Relaxed structures: Fm-3m NaCl(100) on P21/m PbTi3O7(001)

5 cells of NaCl(100) on 3 of PbTi3O7(001), with [011] along [010]; the film is strained by +0.7% and −3.0% in the plane and +0.7% along its normal. The learned potential PET-MAD placed the film on the substrate, for up to three pairs of terminations. DFT then relaxed up to 6 Å on each side of the interface, with the rest of the substrate held and the rest of the film rigid, and the same atoms of each slab alone.

The interface (35 Cl, 35 Na, 84 O, 12 Pb and 36 Ti atoms), relaxed in r2SCAN+rVV10:
202
Lattice="3.8079 0 0 0 19.7543 0 0 0 53.76" pbc="T T F"
O 2.854 1.172 7.212
O 2.854 7.757 7.212
O 2.854 14.341 7.212
Pb 0.947 2.668 7.465
Pb 0.947 9.253 7.465
Pb 0.947 15.838 7.465
O 2.854 4.562 8.371
Ti 2.851 6.394 8.418
O 2.854 11.147 8.371
Ti 2.851 12.979 8.418
O 2.854 17.732 8.371
Ti 2.851 19.564 8.418
O 0.948 6.572 8.709
O 0.948 13.157 8.709
O 0.948 19.742 8.709
O 0.948 2.515 9.776
O 0.948 9.1 9.776
O 0.948 15.685 9.776
O 2.852 0.556 10.235
O 2.852 7.141 10.235
O 2.852 13.726 10.235
Ti 0.949 0.778 10.501
Ti 0.949 7.363 10.501
Ti 0.949 13.948 10.501
Pb 2.853 3.824 10.622
Pb 2.853 10.409 10.622
Pb 2.853 16.994 10.622
O 0.948 5.472 11.224
O 0.948 12.057 11.224
O 0.948 18.642 11.224
O 0.949 1.133 12.396
O 0.949 7.718 12.396
O 0.949 14.303 12.396
Ti 0.952 5.727 13.017
Ti 0.952 12.312 13.017
Ti 0.952 18.896 13.017
O 0.952 3.81 13.305
O 0.952 10.395 13.305
O 0.952 16.979 13.305
O 2.856 5.806 13.421
O 2.856 12.39 13.421
O 2.856 18.975 13.421
Ti 0.952 2.176 13.985
Ti 0.952 8.76 13.985
Ti 0.952 15.345 13.985
O 2.856 1.917 14.447
O 2.856 8.502 14.447
O 2.856 15.086 14.447
O 0.952 0.093 14.895
O 0.952 6.678 14.895
O 0.952 13.263 14.895
Ti 2.856 6.419 15.357
Ti 2.856 13.004 15.357
Ti 2.856 19.589 15.357
O 0.952 2.789 15.921
O 0.952 9.374 15.921
O 0.952 15.959 15.921
O 2.856 4.785 16.037
O 2.856 11.37 16.037
O 2.856 17.954 16.037
Ti 2.856 2.868 16.325
Ti 2.856 9.453 16.325
Ti 2.856 16.037 16.325
O 2.856 0.895 16.949
O 2.856 7.479 16.949
O 2.856 14.064 16.949
O 2.856 3.151 18.123
O 2.856 9.736 18.123
O 2.856 16.321 18.123
Pb 0.952 4.875 18.374
Pb 0.952 11.46 18.374
Pb 0.952 18.045 18.374
Ti 2.856 1.275 18.905
Ti 2.856 7.86 18.905
Ti 2.856 14.445 18.905
O 0.952 1.482 19.192
O 0.952 8.067 19.192
O 0.952 14.652 19.192
O 2.856 6.071 19.393
O 2.856 12.656 19.393
O 2.856 19.241 19.393
O 0.952 4.048 20.562
O 0.952 10.633 20.562
O 0.952 17.218 20.562
O 2.856 2.053 20.763
O 2.856 8.638 20.763
O 2.856 15.222 20.763
Ti 0.952 2.26 21.05
Ti 0.952 8.844 21.05
Ti 0.952 15.429 21.05
Pb 2.856 5.244 21.581
Pb 2.856 11.829 21.581
Pb 2.856 18.414 21.581
O 0.952 0.384 21.832
O 0.952 6.968 21.832
O 0.952 13.553 21.832
O 0.963 2.663 22.998
O 0.968 9.198 23.024
O 0.963 15.793 23.004
Ti 0.949 0.634 23.614
Ti 0.949 13.839 23.638
Ti 0.951 7.235 23.658
O 2.855 0.737 23.944
O 0.964 5.312 23.943
O 0.968 11.899 23.871
O 0.961 18.491 23.887
O 2.858 7.27 24.096
O 2.855 13.868 24.06
Ti 0.975 3.674 24.576
Ti 0.984 10.298 24.561
Ti 0.975 16.867 24.575
O 2.891 10.164 25.007
O 2.881 16.69 25.002
O 2.881 3.513 25.071
O 0.947 1.566 25.442
O 0.951 8.067 25.55
O 0.945 14.734 25.506
Ti 2.843 1.21 25.911
Ti 2.846 14.432 26.04
Ti 2.851 7.706 26.092
O 0.983 10.865 26.523
O 0.967 17.42 26.504
O 2.798 19.348 26.53
O 0.973 4.155 26.605
Ti 2.949 10.823 26.843
O 2.817 12.844 26.837
Ti 2.963 4.153 26.927
O 2.836 6.102 26.871
Ti 2.96 17.444 26.857
O 2.826 2.282 27.416
O 2.81 9.04 27.379
O 2.77 15.675 27.407
Na 0.983 1.705 28.848
Na 1.453 13.239 28.895
Cl 3.273 18.333 29.215
Cl 3.262 11.218 29.346
Na 1.398 9.239 29.435
Cl 3.272 4.05 29.483
Na 1.444 16.47 29.797
Na 1.395 5.822 29.864
Cl 3.317 7.535 30.021
Cl 3.389 14.669 30.093
Cl 1.356 1.354 31.884
Na 3.282 19.076 32.272
Na 3.273 3.337 32.406
Cl 1.401 9.324 32.541
Cl 1.393 17.152 32.512
Cl 1.382 5.285 32.576
Na 3.31 11.262 32.556
Na 3.299 7.375 32.654
Cl 1.413 13.123 32.673
Na 3.311 15.048 32.67
Na 1.393 1.341 35.348
Cl 3.297 3.317 35.348
Na 1.393 5.292 35.348
Cl 3.297 7.268 35.348
Na 1.393 9.243 35.348
Cl 3.297 11.219 35.348
Na 1.393 13.194 35.348
Cl 3.297 15.169 35.348
Na 1.393 17.145 35.348
Cl 3.297 19.12 35.348
Cl 1.393 1.341 38.143
Na 3.297 3.317 38.143
Cl 1.393 5.292 38.143
Na 3.297 7.268 38.143
Cl 1.393 9.243 38.143
Na 3.297 11.219 38.143
Cl 1.393 13.194 38.143
Na 3.297 15.169 38.143
Cl 1.393 17.145 38.143
Na 3.297 19.12 38.143
Na 1.393 1.341 40.937
Cl 3.297 3.317 40.937
Na 1.393 5.292 40.937
Cl 3.297 7.268 40.937
Na 1.393 9.243 40.937
Cl 3.297 11.219 40.937
Na 1.393 13.194 40.937
Cl 3.297 15.169 40.937
Na 1.393 17.145 40.937
Cl 3.297 19.12 40.937
Cl 1.397 1.341 43.718
Na 3.308 3.321 43.748
Cl 1.397 5.292 43.718
Na 3.308 7.271 43.748
Cl 1.397 9.242 43.718
Na 3.308 11.222 43.748
Cl 1.397 13.193 43.718
Na 3.308 15.173 43.748
Cl 1.397 17.144 43.718
Na 3.308 19.124 43.748
Na 1.397 1.34 46.468
Na 1.397 5.291 46.468
Na 1.397 9.241 46.468
Na 1.397 13.192 46.468
Na 1.397 17.143 46.468
Cl 3.3 3.314 46.578
Cl 3.3 7.265 46.578
Cl 3.3 11.216 46.578
Cl 3.3 15.166 46.578
Cl 3.3 19.117 46.578

The strained slab of Fm-3m NaCl(100) alone (35 Cl and 35 Na atoms), relaxed in r2SCAN+rVV10:
70
Lattice="3.8079 0 0 0 19.7543 0 0 0 30.24" pbc="T T F"
Cl 3.297 3.32 6.687
Cl 3.295 7.274 6.689
Cl 3.291 11.223 6.69
Cl 3.293 15.175 6.69
Cl 3.294 19.125 6.692
Na 1.391 1.345 6.803
Na 1.391 5.297 6.8
Na 1.39 9.249 6.803
Na 1.389 13.2 6.8
Na 1.389 17.15 6.803
Cl 1.391 1.347 9.544
Na 3.294 3.322 9.504
Cl 1.389 5.298 9.541
Na 3.293 7.274 9.505
Cl 1.389 9.249 9.545
Na 3.293 11.224 9.508
Cl 1.389 13.199 9.543
Na 3.295 15.175 9.506
Cl 1.392 17.15 9.545
Na 3.296 19.127 9.511
Na 1.389 1.349 12.323
Cl 3.293 3.324 12.323
Na 1.389 5.3 12.323
Cl 3.293 7.275 12.323
Na 1.389 9.251 12.323
Cl 3.293 11.226 12.323
Na 1.389 13.201 12.323
Cl 3.293 15.177 12.323
Na 1.389 17.152 12.323
Cl 3.293 19.128 12.323
Cl 1.389 1.349 15.117
Na 3.293 3.324 15.117
Cl 1.389 5.3 15.117
Na 3.293 7.275 15.117
Cl 1.389 9.251 15.117
Na 3.293 11.226 15.117
Cl 1.389 13.201 15.117
Na 3.293 15.177 15.117
Cl 1.389 17.152 15.117
Na 3.293 19.128 15.117
Na 1.389 1.349 17.912
Cl 3.293 3.324 17.912
Na 1.389 5.3 17.912
Cl 3.293 7.275 17.912
Na 1.389 9.251 17.912
Cl 3.293 11.226 17.912
Na 1.389 13.201 17.912
Cl 3.293 15.177 17.912
Na 1.389 17.152 17.912
Cl 3.293 19.128 17.912
Cl 1.393 1.348 20.692
Na 3.304 3.328 20.723
Cl 1.393 5.299 20.692
Na 3.304 7.279 20.723
Cl 1.393 9.25 20.692
Na 3.304 11.23 20.723
Cl 1.393 13.201 20.692
Na 3.304 15.181 20.723
Cl 1.393 17.152 20.692
Na 3.304 19.131 20.723
Na 1.393 1.347 23.442
Na 1.393 5.298 23.442
Na 1.393 9.249 23.442
Na 1.393 13.2 23.442
Na 1.393 17.151 23.442
Cl 3.296 3.321 23.553
Cl 3.296 7.272 23.553
Cl 3.296 11.223 23.553
Cl 3.296 15.174 23.553
Cl 3.296 19.125 23.553

The interface (35 Cl, 35 Na, 84 O, 12 Pb and 36 Ti atoms), relaxed in r2SCAN+rVV10:
202
Lattice="3.8079 0 0 0 19.7543 0 0 0 53.76" pbc="T T F"
O 0.955 0.889 7.024
O 0.955 7.474 7.024
O 0.955 14.059 7.024
O 0.955 3.872 7.502
O 0.955 10.457 7.502
O 0.955 17.042 7.502
Ti 0.956 5.826 7.75
Ti 0.956 12.411 7.75
Ti 0.956 18.995 7.75
O 2.858 5.766 8.043
O 2.858 12.35 8.043
O 2.858 18.935 8.043
Ti 0.956 2.302 8.301
Ti 0.956 8.887 8.301
Ti 0.956 15.472 8.301
O 2.858 1.983 8.883
O 2.858 8.568 8.883
O 2.858 15.153 8.883
O 0.954 6.561 9.509
O 0.954 13.146 9.509
O 0.954 19.731 9.509
Ti 2.859 6.417 9.919
Ti 2.859 13.002 9.919
Ti 2.859 19.587 9.919
O 0.954 2.863 10.3
O 0.954 9.448 10.3
O 0.954 16.033 10.3
O 2.86 4.82 10.632
O 2.86 11.405 10.632
O 2.86 17.989 10.632
Ti 2.854 2.895 10.766
Ti 2.854 9.48 10.766
Ti 2.854 16.065 10.766
O 2.855 0.94 11.429
O 2.855 7.525 11.429
O 2.855 14.11 11.429
O 2.856 3.151 12.589
O 2.856 9.736 12.589
O 2.856 16.321 12.589
Pb 0.952 4.875 12.84
Pb 0.952 11.46 12.84
Pb 0.952 18.045 12.84
Ti 2.856 1.275 13.371
Ti 2.856 7.86 13.371
Ti 2.856 14.445 13.371
O 0.952 1.482 13.658
O 0.952 8.067 13.658
O 0.952 14.652 13.658
O 2.856 6.071 13.86
O 2.856 12.656 13.86
O 2.856 19.241 13.86
O 0.952 4.048 15.028
O 0.952 10.633 15.028
O 0.952 17.218 15.028
O 2.856 2.053 15.229
O 2.856 8.638 15.229
O 2.856 15.222 15.229
Ti 0.952 2.26 15.517
Ti 0.952 8.844 15.517
Ti 0.952 15.429 15.517
Pb 2.856 5.244 16.048
Pb 2.856 11.829 16.048
Pb 2.856 18.414 16.048
O 0.952 0.384 16.298
O 0.952 6.968 16.298
O 0.952 13.553 16.298
O 0.952 2.64 17.472
O 0.952 9.225 17.472
O 0.952 15.81 17.472
Ti 0.952 0.667 18.096
Ti 0.952 7.252 18.096
Ti 0.952 13.837 18.096
O 0.952 5.335 18.384
O 0.952 11.92 18.384
O 0.952 18.504 18.384
O 2.856 0.746 18.5
O 2.856 7.33 18.5
O 2.856 13.915 18.5
Ti 0.952 3.701 19.065
Ti 0.952 10.285 19.065
Ti 0.952 16.87 19.065
O 2.856 3.442 19.526
O 2.856 10.027 19.526
O 2.856 16.611 19.526
O 0.952 1.618 19.975
O 0.952 8.203 19.975
O 0.952 14.788 19.975
Ti 2.856 1.359 20.436
Ti 2.856 7.944 20.436
Ti 2.856 14.529 20.436
O 0.952 4.314 21.001
O 0.952 10.899 21.001
O 0.952 17.484 21.001
O 2.856 6.31 21.116
O 2.856 12.895 21.116
O 2.856 19.479 21.116
Ti 2.856 4.393 21.404
Ti 2.856 10.977 21.404
Ti 2.856 17.562 21.404
O 2.856 2.417 22.022
O 2.856 8.994 22.023
O 2.856 15.576 22.014
O 2.856 4.646 23.214
O 2.856 11.234 23.201
O 2.856 17.797 23.213
Pb 0.952 12.935 23.575
Pb 0.952 6.252 23.82
Ti 2.856 2.741 23.924
Ti 2.856 9.322 23.896
Ti 2.856 15.934 23.938
Pb 0.952 19.353 23.903
O 0.952 9.584 24.201
O 0.952 3.013 24.259
O 0.952 16.16 24.259
O 2.856 14.15 24.449
O 2.856 1.004 24.534
O 2.856 7.628 24.609
O 2.856 3.422 25.817
O 2.856 10.094 25.76
O 2.856 16.54 25.81
O 0.952 12.218 25.914
Ti 0.952 10.433 25.952
Ti 0.952 3.763 26.074
O 0.952 5.546 26.055
Ti 0.952 16.8 26.13
O 0.952 18.603 26.192
Pb 2.855 13.973 26.836
Pb 2.855 1.062 26.994
Pb 2.856 7.83 27.03
O 0.951 2.491 27.448
O 0.952 9.279 27.404
O 0.952 15.43 27.371
Na 0.951 10.551 29.643
Cl 2.855 12.65 29.726
Na 0.951 2.884 29.752
Cl 2.855 4.854 29.808
Na 0.951 14.858 29.75
Cl 2.855 0.842 30.02
Cl 2.855 16.77 29.957
Cl 2.855 8.62 30.068
Na 0.951 18.626 30.07
Na 0.951 6.699 30.166
Na 2.854 12.7 32.615
Cl 0.95 2.845 32.682
Na 2.854 4.782 32.709
Cl 0.95 10.736 32.661
Cl 0.95 14.672 32.654
Na 2.854 16.648 32.719
Na 2.854 0.877 32.776
Cl 0.95 6.761 32.818
Na 2.854 8.784 32.787
Cl 0.95 18.651 32.792
Cl 2.854 0.857 35.529
Na 0.95 2.833 35.529
Cl 2.854 4.808 35.529
Na 0.95 6.784 35.529
Cl 2.854 8.759 35.529
Na 0.95 10.734 35.529
Cl 2.854 12.71 35.529
Na 0.95 14.685 35.529
Cl 2.854 16.661 35.529
Na 0.95 18.636 35.529
Na 2.854 0.857 38.323
Cl 0.95 2.833 38.323
Na 2.854 4.808 38.323
Cl 0.95 6.784 38.323
Na 2.854 8.759 38.323
Cl 0.95 10.734 38.323
Na 2.854 12.71 38.323
Cl 0.95 14.685 38.323
Na 2.854 16.661 38.323
Cl 0.95 18.636 38.323
Cl 2.854 0.857 41.117
Na 0.95 2.833 41.117
Cl 2.854 4.808 41.117
Na 0.95 6.784 41.117
Cl 2.854 8.759 41.117
Na 0.95 10.734 41.117
Cl 2.854 12.71 41.117
Na 0.95 14.685 41.117
Cl 2.854 16.661 41.117
Na 0.95 18.636 41.117
Na 2.865 0.861 43.928
Cl 0.954 2.832 43.898
Na 2.865 4.812 43.928
Cl 0.954 6.783 43.898
Na 2.865 8.763 43.928
Cl 0.954 10.734 43.898
Na 2.865 12.714 43.928
Cl 0.954 14.685 43.898
Na 2.865 16.665 43.928
Cl 0.954 18.636 43.898
Na 0.954 2.831 46.648
Na 0.954 6.782 46.648
Na 0.954 10.733 46.648
Na 0.954 14.684 46.648
Na 0.954 18.634 46.648
Cl 2.858 0.854 46.759
Cl 2.858 4.805 46.759
Cl 2.858 8.756 46.759
Cl 2.858 12.707 46.759
Cl 2.858 16.658 46.759
